Relaxed structures from a DFT study of P on Ru's site at the I1 stacking fault on (0001) in Ru (P63/mmc)

They can include metastable forms and reference structures, such as a clean host or a free molecule. Learned potentials proposed many of the starting structures, and made any amorphous part.

A guest at one site (PRu131), relaxed in r2SCAN:
132
Lattice="8.1128 -4.6839 0 0 9.3679 0 -1.3521 0.7807 23.4827" pbc="T T T"
Ru 6.768 -3.907 2.11
Ru 2.709 -1.564 2.108
Ru 5.417 -1.566 2.11
Ru 1.357 0.778 2.12
Ru 4.062 0.778 2.108
Ru 6.768 0.777 2.113
Ru 0.007 3.119 2.11
Ru 2.711 3.119 2.108
Ru 5.413 3.118 2.111
Ru 1.358 5.463 2.111
Ru 4.063 5.46 2.113
Ru 0.007 7.802 2.108
Ru 4.061 -2.343 4.249
Ru 0.007 -0.003 4.249
Ru 2.709 -0.003 4.248
Ru 5.412 -0.003 4.249
Ru 1.358 2.337 4.249
Ru 6.767 2.339 4.249
Ru 0.007 4.68 4.249
Ru 2.71 4.68 4.249
Ru 5.416 4.68 4.249
Ru 6.766 -2.345 4.255
Ru 4.061 2.338 4.259
Ru 1.358 7.024 4.259
Ru 6.772 -3.909 6.383
Ru 2.711 -1.559 6.385
Ru 5.416 -1.566 6.384
Ru 1.359 0.777 6.393
Ru 4.058 0.774 6.385
Ru 6.767 0.777 6.377
Ru 0.01 3.116 6.383
Ru 2.703 3.116 6.383
Ru 5.412 3.118 6.385
Ru 1.358 5.464 6.385
Ru 4.063 5.461 6.377
Ru 0.005 7.811 6.383
Ru 4.063 -2.345 8.483
Ru 6.766 -2.345 8.492
Ru 0.016 0.004 8.518
Ru 2.694 0.006 8.514
Ru 5.414 -0.004 8.483
Ru 1.357 2.326 8.518
Ru 4.061 2.34 8.491
Ru 6.764 2.339 8.482
Ru 0.007 4.681 8.481
Ru 2.709 4.683 8.482
Ru 5.415 4.68 8.481
Ru 1.356 7.023 8.491
Ru 5.409 -1.561 10.656
P 1.352 0.781 10.656
Ru 4.115 0.782 10.657
Ru 6.76 0.779 10.656
Ru 5.409 3.123 10.656
Ru -0.028 3.174 10.656
Ru 2.736 3.177 10.656
Ru 1.352 5.465 10.656
Ru 4.057 5.466 10.656
Ru 6.702 5.464 10.656
Ru -0.031 7.752 10.656
Ru 2.733 7.756 10.657
Ru 5.403 -3.118 12.83
Ru 1.348 -0.764 12.795
Ru 4.051 -0.778 12.821
Ru 6.754 -0.778 12.83
Ru 0.01 1.556 12.799
Ru 2.688 1.557 12.795
Ru 5.403 1.565 12.832
Ru 1.348 3.907 12.822
Ru 4.054 3.907 12.831
Ru 6.756 3.905 12.822
Ru -0.004 6.246 12.831
Ru 2.698 6.248 12.832
Ru 6.759 -3.897 14.927
Ru 2.694 -1.554 14.93
Ru 5.401 -1.557 14.928
Ru 1.345 0.785 14.919
Ru 4.045 0.786 14.93
Ru 6.754 0.784 14.935
Ru -0.006 3.12 14.927
Ru 2.699 3.118 14.929
Ru 5.405 3.128 14.928
Ru 1.346 5.465 14.928
Ru 4.05 5.468 14.935
Ru 0.001 7.813 14.929
Ru 5.405 -3.119 17.064
Ru 1.346 -0.776 17.064
Ru 4.051 -0.777 17.058
Ru 6.756 -0.779 17.064
Ru -0.005 1.564 17.065
Ru 2.697 1.564 17.064
Ru 5.401 1.565 17.064
Ru 1.346 3.905 17.054
Ru 4.05 3.906 17.064
Ru 6.756 3.907 17.054
Ru -0.006 6.249 17.064
Ru 2.697 6.25 17.064
Ru 6.755 -3.9 19.205
Ru 2.697 -1.557 19.203
Ru 5.4 -1.556 19.203
Ru 1.347 0.784 19.192
Ru 4.049 0.785 19.203
Ru 6.754 0.785 19.199
Ru -0.005 3.126 19.205
Ru 2.698 3.127 19.205
Ru 5.404 3.127 19.202
Ru 1.346 5.466 19.202
Ru 4.049 5.468 19.199
Ru -0.007 7.81 19.205
Ru 5.407 -3.122 21.33
Ru 1.35 -0.779 21.335
Ru 4.054 -0.779 21.334
Ru 6.759 -0.779 21.33
Ru 0 1.562 21.334
Ru 2.702 1.562 21.335
Ru 5.406 1.562 21.334
Ru 1.35 3.904 21.332
Ru 4.054 3.904 21.332
Ru 6.759 3.904 21.332
Ru -0.002 6.247 21.332
Ru 2.702 6.247 21.334
Ru 2.706 -1.563 23.465
Ru 5.411 -1.563 23.462
Ru -1.349 0.78 23.46
Ru 1.353 0.78 23.462
Ru 4.058 0.78 23.465
Ru 0.002 3.121 23.46
Ru 2.706 3.122 23.463
Ru 5.411 3.122 23.464
Ru -1.35 5.462 23.462
Ru 1.354 5.463 23.464
Ru 4.059 5.464 23.462
Ru 0.002 7.805 23.463

A guest at one site (PRu131), relaxed in r2SCAN:
132
Lattice="8.1128 -4.6839 0 0 9.3679 0 -1.3521 0.7807 23.4827" pbc="T T T"
Ru 6.771 -3.908 2.119
Ru 2.711 -1.564 2.106
Ru 5.416 -1.566 2.107
Ru 1.358 0.777 2.111
Ru 4.061 0.778 2.118
Ru 6.768 0.776 2.107
Ru 0.006 3.119 2.112
Ru 2.711 3.119 2.111
Ru 5.415 3.118 2.106
Ru 1.361 5.458 2.119
Ru 4.063 5.461 2.106
Ru 0.007 7.803 2.106
Ru 6.765 -2.345 4.243
Ru 0.006 -0.003 4.244
Ru 2.711 -0.005 4.245
Ru 4.064 2.339 4.245
Ru 6.766 2.34 4.246
Ru 0.005 4.682 4.243
Ru 2.71 4.681 4.244
Ru 4.061 7.022 4.246
Ru 5.413 -0.002 4.252
Ru 1.36 2.338 4.267
Ru 5.414 4.681 4.253
Ru 1.357 7.023 4.253
Ru 6.765 -3.907 6.375
Ru 2.711 -1.565 6.379
Ru 5.414 -1.565 6.378
Ru 1.354 0.791 6.38
Ru 4.062 0.778 6.374
Ru 6.767 0.778 6.378
Ru 0.018 3.112 6.375
Ru 2.696 3.115 6.38
Ru 5.415 3.118 6.379
Ru 1.357 5.462 6.375
Ru 4.061 5.463 6.379
Ru 0.003 7.804 6.379
Ru 6.76 -2.361 8.49
Ru 4.061 -2.344 8.485
Ru 2.725 0.002 8.492
Ru 5.415 -0.003 8.482
P 1.358 2.339 8.519
Ru 4.065 2.323 8.492
Ru 6.765 2.339 8.485
Ru 0.016 4.694 8.49
Ru 2.697 4.697 8.49
Ru 5.411 4.68 8.483
Ru 1.357 7.026 8.483
Ru -0.015 9.368 8.49
Ru 5.415 -1.552 10.656
Ru 1.347 0.747 10.671
Ru 4.059 0.779 10.66
Ru 6.756 0.77 10.656
Ru -0.022 3.136 10.676
Ru 2.731 3.144 10.671
Ru 5.399 3.129 10.657
Ru 1.353 5.466 10.658
Ru 4.056 5.455 10.655
Ru 6.76 5.463 10.658
Ru 0.008 7.811 10.655
Ru 2.693 7.812 10.657
Ru 1.348 -0.77 12.802
Ru 4.055 -0.777 12.828
Ru 6.766 -0.784 12.801
Ru -0.004 1.563 12.825
Ru 2.7 1.564 12.825
Ru 5.405 1.561 12.828
Ru 1.349 3.906 12.825
Ru 4.045 3.901 12.802
Ru 6.754 3.906 12.83
Ru 2.699 6.249 12.83
Ru 5.402 6.244 12.829
Ru -0.002 6.252 12.829
Ru 6.758 -3.899 14.926
Ru 2.696 -1.557 14.931
Ru 5.406 -1.559 14.927
Ru 1.348 0.787 14.937
Ru 4.048 0.786 14.927
Ru 6.758 0.782 14.927
Ru -0.007 3.126 14.939
Ru 2.697 3.123 14.937
Ru 5.4 3.127 14.931
Ru 1.347 5.465 14.926
Ru 4.052 5.467 14.929
Ru -0.004 7.81 14.929
Ru 5.403 -3.12 17.067
Ru 1.346 -0.778 17.061
Ru 4.053 -0.777 17.064
Ru 6.756 -0.778 17.064
Ru -0.007 1.564 17.066
Ru 2.7 1.564 17.069
Ru 5.404 1.563 17.064
Ru 1.347 3.908 17.066
Ru 4.051 3.907 17.061
Ru 6.754 3.907 17.064
Ru -0.005 6.249 17.067
Ru 2.698 6.249 17.064
Ru 2.697 -1.557 19.206
Ru 5.402 -1.558 19.203
Ru 1.346 0.784 19.204
Ru 4.049 0.785 19.2
Ru 6.755 0.785 19.203
Ru -0.006 3.126 19.209
Ru 2.698 3.126 19.204
Ru 5.402 3.126 19.206
Ru 1.346 5.47 19.2
Ru 4.05 5.468 19.205
Ru 6.754 5.467 19.2
Ru -0.006 7.81 19.205
Ru 5.408 -3.122 21.335
Ru 1.35 -0.779 21.332
Ru 4.055 -0.779 21.335
Ru 6.761 -0.781 21.328
Ru -0.003 1.562 21.331
Ru 2.703 1.562 21.336
Ru 5.407 1.562 21.335
Ru 1.35 3.906 21.331
Ru 4.054 3.904 21.332
Ru 6.759 3.906 21.335
Ru -0.001 6.245 21.335
Ru 2.701 6.246 21.335
Ru 2.706 -1.563 23.464
Ru 5.412 -1.563 23.46
Ru -1.351 0.782 23.458
Ru 1.354 0.78 23.462
Ru 4.056 0.781 23.462
Ru 0.002 3.121 23.475
Ru 2.705 3.121 23.462
Ru 5.411 3.122 23.464
Ru -1.348 5.462 23.46
Ru 1.352 5.463 23.458
Ru 4.06 5.464 23.463
Ru 0.002 7.803 23.463

A guest at one site (PRu131), relaxed in r2SCAN:
132
Lattice="8.1128 -4.6839 0 0 9.3679 0 -1.3521 0.7807 23.4827" pbc="T T T"
Ru 2.713 -1.565 2.111
Ru 5.416 -1.565 2.112
Ru 1.36 0.776 2.131
Ru 4.064 0.775 2.111
Ru 6.769 0.776 2.104
Ru 0.009 3.12 2.111
Ru 2.711 3.12 2.109
Ru 5.416 3.118 2.112
Ru 1.36 5.461 2.112
Ru 4.065 5.46 2.104
Ru 6.767 5.458 2.111
Ru 0.006 7.803 2.109
Ru 4.065 -2.347 4.247
Ru 6.761 -2.342 4.242
Ru 5.417 -0.005 4.247
Ru 4.068 2.342 4.242
Ru 6.766 2.336 4.246
Ru 0.006 4.682 4.246
Ru 2.712 4.682 4.246
Ru 5.413 4.679 4.246
Ru 1.358 7.016 4.242
Ru 0.021 0.001 4.251
Ru 2.699 0.003 4.251
Ru 1.362 2.323 4.251
Ru 6.758 -3.891 6.377
Ru 5.413 -1.564 6.379
P 1.342 0.786 6.404
Ru 4.073 0.792 6.379
Ru 6.766 0.777 6.381
Ru -0.012 3.119 6.377
Ru 2.731 3.119 6.377
Ru 5.419 3.121 6.378
Ru 1.359 5.457 6.378
Ru 4.062 5.462 6.381
Ru 0.016 7.785 6.377
Ru 2.702 7.786 6.379
Ru 4.063 -2.343 8.486
Ru 6.759 -2.341 8.491
Ru 0.017 0.002 8.48
Ru 2.692 0.007 8.479
Ru 5.412 -0.005 8.486
Ru 1.359 2.326 8.48
Ru 4.068 2.344 8.489
Ru 6.764 2.34 8.486
Ru 0.005 4.683 8.486
Ru 2.708 4.682 8.486
Ru 5.412 4.68 8.486
Ru 1.356 7.015 8.489
Ru 1.349 0.782 10.62
Ru 5.415 3.128 10.648
Ru 1.351 5.456 10.648
Ru 2.718 -1.554 10.655
Ru 5.401 -1.557 10.65
Ru 4.057 0.765 10.655
Ru 6.761 0.783 10.661
Ru 0.014 3.134 10.659
Ru 2.692 3.132 10.658
Ru 6.757 5.447 10.659
Ru 4.054 5.463 10.661
Ru -0.015 7.813 10.658
Ru 5.405 -3.121 12.822
Ru 1.348 -0.776 12.826
Ru 4.051 -0.778 12.824
Ru 6.758 -0.779 12.822
Ru -0.004 1.564 12.827
Ru 2.698 1.562 12.826
Ru 5.4 1.565 12.823
Ru 1.349 3.905 12.825
Ru 4.051 3.904 12.823
Ru 6.757 3.905 12.825
Ru -0.003 6.249 12.823
Ru 2.697 6.251 12.823
Ru 6.756 -3.898 14.935
Ru 2.697 -1.557 14.935
Ru 5.405 -1.559 14.93
Ru 1.345 0.785 14.926
Ru 4.05 0.785 14.935
Ru 6.754 0.785 14.931
Ru -0.007 3.124 14.935
Ru 2.699 3.125 14.935
Ru 5.401 3.125 14.931
Ru 1.346 5.47 14.931
Ru 4.049 5.468 14.931
Ru -0.005 7.81 14.935
Ru 5.402 -3.119 17.064
Ru 1.346 -0.776 17.067
Ru 4.051 -0.777 17.064
Ru 6.754 -0.776 17.064
Ru -0.004 1.563 17.072
Ru 2.697 1.565 17.067
Ru 5.403 1.564 17.066
Ru 1.346 3.908 17.063
Ru 4.05 3.907 17.065
Ru 6.753 3.906 17.063
Ru -0.007 6.249 17.065
Ru 2.699 6.248 17.066
Ru 6.756 -3.899 19.204
Ru 2.696 -1.557 19.206
Ru 5.402 -1.557 19.204
Ru 1.345 0.785 19.201
Ru 4.049 0.785 19.206
Ru 6.755 0.785 19.207
Ru -0.006 3.125 19.204
Ru 2.698 3.126 19.207
Ru 5.401 3.127 19.204
Ru 1.345 5.469 19.204
Ru 4.05 5.468 19.207
Ru -0.006 7.81 19.207
Ru 5.407 -3.122 21.332
Ru 1.349 -0.778 21.334
Ru 4.056 -0.781 21.336
Ru 6.76 -0.779 21.332
Ru -0.001 1.562 21.346
Ru 2.7 1.562 21.334
Ru 5.406 1.563 21.337
Ru 1.351 3.904 21.332
Ru 4.053 3.904 21.336
Ru 6.76 3.904 21.332
Ru -0.003 6.248 21.336
Ru 2.702 6.247 21.337
Ru 2.706 -1.562 23.462
Ru 5.414 -1.564 23.47
Ru -1.349 0.781 23.465
Ru 1.353 0.78 23.465
Ru 4.058 0.78 23.462
Ru 0.002 3.12 23.465
Ru 2.705 3.119 23.471
Ru 5.411 3.121 23.461
Ru -1.35 5.462 23.462
Ru 1.355 5.463 23.461
Ru 4.06 5.464 23.462
Ru 0.004 7.808 23.471

A guest at one site (PRu131), relaxed in r2SCAN:
132
Lattice="8.1128 -4.6839 0 0 9.3679 0 -1.3521 0.7807 23.4827" pbc="T T T"
Ru 6.757 -3.891 2.108
Ru 5.414 -1.565 2.108
P 1.327 0.795 2.107
Ru 4.078 0.792 2.11
Ru 6.765 0.778 2.108
Ru -0.013 3.12 2.108
Ru 2.736 3.123 2.108
Ru 5.421 3.12 2.108
Ru 1.361 5.456 2.108
Ru 4.061 5.462 2.108
Ru 0.015 7.779 2.108
Ru 2.705 7.783 2.11
Ru 4.065 -2.346 4.25
Ru 0.019 -0.001 4.242
Ru 2.701 0.002 4.245
Ru 5.416 -0.005 4.25
Ru 1.362 2.326 4.242
Ru 6.766 2.338 4.249
Ru 0.007 4.681 4.248
Ru 2.711 4.681 4.249
Ru 5.415 4.679 4.248
Ru 6.763 -2.343 4.25
Ru 4.067 2.341 4.25
Ru 1.358 7.018 4.25
Ru 6.768 -3.906 6.378
Ru 2.709 -1.565 6.379
Ru 5.415 -1.565 6.376
Ru 1.356 0.778 6.362
Ru 4.062 0.778 6.379
Ru 6.767 0.777 6.383
Ru 0.006 3.118 6.378
Ru 2.709 3.117 6.381
Ru 5.415 3.119 6.374
Ru 1.358 5.461 6.374
Ru 4.063 5.461 6.383
Ru 0.007 7.805 6.381
Ru 4.06 -2.343 8.486
Ru 6.768 -2.346 8.479
Ru 0.004 -0.002 8.486
Ru 2.707 -0.002 8.485
Ru 5.411 -0.002 8.486
Ru 1.356 2.34 8.486
Ru 4.06 2.339 8.477
Ru 6.766 2.34 8.486
Ru 0.005 4.68 8.486
Ru 2.709 4.68 8.486
Ru 5.415 4.681 8.486
Ru 1.357 7.024 8.477
Ru 1.355 0.779 10.638
Ru 2.702 -1.558 10.659
Ru 5.411 -1.563 10.657
Ru 4.052 0.78 10.659
Ru 6.76 0.781 10.652
Ru 0 3.126 10.66
Ru 2.704 3.121 10.662
Ru 5.408 3.126 10.653
Ru 1.349 5.464 10.653
Ru 4.056 5.465 10.652
Ru 6.758 5.463 10.66
Ru 0.001 7.808 10.662
Ru 4.053 -0.779 12.824
Ru 6.757 -0.777 12.826
Ru -0.002 1.563 12.829
Ru 2.699 1.566 12.826
Ru 5.404 1.563 12.828
Ru 1.349 3.908 12.824
Ru 4.051 3.906 12.827
Ru 6.756 3.904 12.824
Ru -0.005 6.249 12.827
Ru 2.7 6.249 12.828
Ru 5.404 6.247 12.826
Ru 1.346 8.59 12.826
Ru 6.757 -3.899 14.931
Ru 2.697 -1.558 14.934
Ru 5.403 -1.558 14.933
Ru 1.345 0.785 14.929
Ru 4.05 0.785 14.934
Ru 6.755 0.784 14.934
Ru -0.006 3.124 14.931
Ru 2.698 3.125 14.935
Ru 5.402 3.125 14.934
Ru 1.347 5.469 14.934
Ru 4.051 5.468 14.934
Ru -0.005 7.811 14.935
Ru 5.404 -3.12 17.064
Ru 1.345 -0.776 17.065
Ru 4.053 -0.779 17.066
Ru 6.756 -0.778 17.064
Ru -0.005 1.564 17.082
Ru 2.696 1.565 17.065
Ru 5.402 1.564 17.07
Ru 1.347 3.906 17.062
Ru 4.049 3.906 17.067
Ru 6.756 3.906 17.062
Ru 2.699 6.249 17.07
Ru -0.007 6.251 17.067
Ru 6.755 -3.899 19.207
Ru 2.696 -1.557 19.205
Ru 5.403 -1.558 19.213
Ru 1.345 0.785 19.207
Ru 4.049 0.786 19.205
Ru 6.754 0.784 19.205
Ru -0.006 3.125 19.207
Ru 2.696 3.125 19.215
Ru 5.403 3.126 19.203
Ru 1.346 5.468 19.203
Ru 4.05 5.469 19.205
Ru -0.006 7.813 19.215
Ru 1.35 -0.779 21.336
Ru 4.054 -0.779 21.339
Ru 6.761 -0.779 21.333
Ru 2.702 1.562 21.336
Ru 5.406 1.562 21.331
Ru 1.351 3.904 21.332
Ru 4.055 3.904 21.337
Ru 6.759 3.904 21.332
Ru -0.002 6.246 21.337
Ru 2.702 6.246 21.331
Ru 5.407 6.245 21.333
Ru -0.003 1.563 21.352
Ru 2.708 -1.562 23.461
Ru 5.407 -1.56 23.457
Ru -1.339 0.783 23.467
Ru 1.342 0.786 23.468
Ru 4.059 0.778 23.461
Ru 0.005 3.11 23.467
Ru 2.711 3.123 23.459
Ru 5.409 3.121 23.46
Ru -1.35 5.465 23.46
Ru 1.354 5.465 23.46
Ru 4.058 5.462 23.46
Ru 0.003 7.8 23.459

A guest at one site (PRu131), relaxed in r2SCAN:
132
Lattice="8.1128 -4.6839 0 0 9.3679 0 -1.3521 0.7807 23.4827" pbc="T T T"
P 0.025 -0.014 0.016
Ru 6.781 -3.915 2.098
Ru 2.717 -1.569 2.113
Ru 5.415 -1.567 2.108
Ru 1.351 0.774 2.104
Ru 4.064 0.777 2.109
Ru 6.769 0.776 2.11
Ru 0.007 3.125 2.111
Ru 2.712 3.118 2.11
Ru 5.41 3.115 2.111
Ru 1.359 5.46 2.109
Ru 4.064 5.462 2.108
Ru 0.005 7.811 2.104
Ru 4.063 -2.346 4.243
Ru 6.767 -2.347 4.245
Ru 0.006 -0.004 4.225
Ru 2.712 -0.003 4.248
Ru 5.414 -0.003 4.25
Ru 1.358 2.338 4.249
Ru 4.063 2.338 4.243
Ru 6.767 2.338 4.249
Ru 0.006 4.68 4.243
Ru 2.71 4.681 4.25
Ru 5.416 4.681 4.245
Ru 1.358 7.021 4.248
Ru 6.768 -3.907 6.377
Ru 2.71 -1.565 6.374
Ru 5.416 -1.565 6.379
Ru 1.357 0.776 6.377
Ru 4.063 0.776 6.379
Ru 6.766 0.777 6.38
Ru 0.007 3.116 6.371
Ru 2.71 3.12 6.38
Ru 5.418 3.12 6.371
Ru 1.359 5.461 6.379
Ru 4.064 5.46 6.379
Ru 0.006 7.805 6.377
Ru 4.059 -2.343 8.485
Ru 6.767 -2.346 8.487
Ru 0.004 -0.003 8.475
Ru 2.709 -0.001 8.486
Ru 5.414 -0.003 8.484
Ru 1.356 2.34 8.487
Ru 4.063 2.34 8.484
Ru 6.764 2.339 8.487
Ru 0.006 4.679 8.484
Ru 2.71 4.681 8.484
Ru 5.415 4.681 8.487
Ru 1.356 7.022 8.486
Ru 6.762 -3.904 10.664
Ru 2.707 -1.563 10.656
Ru 5.408 -1.563 10.653
Ru 1.353 0.784 10.657
Ru 4.055 0.781 10.656
Ru 6.761 0.784 10.654
Ru 0.004 3.121 10.655
Ru 2.702 3.121 10.654
Ru 5.412 3.12 10.655
Ru 1.351 5.466 10.656
Ru 4.058 5.466 10.653
Ru -0.002 7.805 10.657
Ru 5.407 -3.122 12.824
Ru 1.346 -0.777 12.826
Ru 4.052 -0.778 12.828
Ru 6.756 -0.777 12.828
Ru -0.004 1.564 12.824
Ru 2.698 1.563 12.827
Ru 5.405 1.564 12.828
Ru 1.348 3.905 12.828
Ru 4.051 3.906 12.828
Ru 6.756 3.905 12.824
Ru -0.005 6.249 12.827
Ru 2.7 6.248 12.828
Ru 6.756 -3.9 14.945
Ru 2.696 -1.556 14.934
Ru 5.403 -1.559 14.931
Ru 1.345 0.784 14.932
Ru 4.051 0.784 14.936
Ru 6.755 0.782 14.935
Ru -0.008 3.126 14.932
Ru 2.7 3.127 14.935
Ru 5.402 3.128 14.932
Ru 1.347 5.468 14.936
Ru 4.052 5.468 14.931
Ru -0.006 7.811 14.932
Ru 5.402 -3.119 17.069
Ru 1.343 -0.775 17.074
Ru 4.051 -0.776 17.065
Ru 6.754 -0.78 17.075
Ru -0.006 1.565 17.068
Ru 2.696 1.565 17.066
Ru 5.401 1.565 17.064
Ru 1.345 3.908 17.064
Ru 4.052 3.909 17.075
Ru 6.755 3.907 17.068
Ru 2.698 6.248 17.065
Ru -0.007 6.251 17.066
Ru 6.753 -3.899 19.226
Ru 2.696 -1.556 19.208
Ru 5.4 -1.557 19.206
Ru 1.345 0.786 19.206
Ru 4.048 0.785 19.201
Ru 6.753 0.784 19.209
Ru -0.006 3.126 19.205
Ru 2.697 3.128 19.209
Ru 5.402 3.126 19.205
Ru 1.344 5.469 19.201
Ru 4.048 5.469 19.206
Ru -0.008 7.81 19.206
Ru 5.419 -3.128 21.337
Ru 1.353 -0.781 21.331
Ru 4.05 -0.777 21.332
Ru 6.758 -0.774 21.33
Ru -0.018 1.558 21.338
Ru 2.702 1.564 21.333
Ru 5.404 1.561 21.331
Ru 1.35 3.907 21.331
Ru 4.049 3.902 21.33
Ru 6.754 3.92 21.338
Ru -0.003 6.246 21.333
Ru 2.698 6.249 21.332
Ru 2.708 -1.563 23.461
Ru 5.417 -1.543 23.459
Ru 1.364 0.764 23.462
Ru 4.06 0.779 23.462
Ru -0.008 3.142 23.462
Ru 2.701 3.12 23.461
Ru 5.388 3.12 23.462
Ru 4.045 5.448 23.459
Ru -1.351 5.468 23.461
Ru 1.356 5.462 23.462
Ru 0.02 7.805 23.462
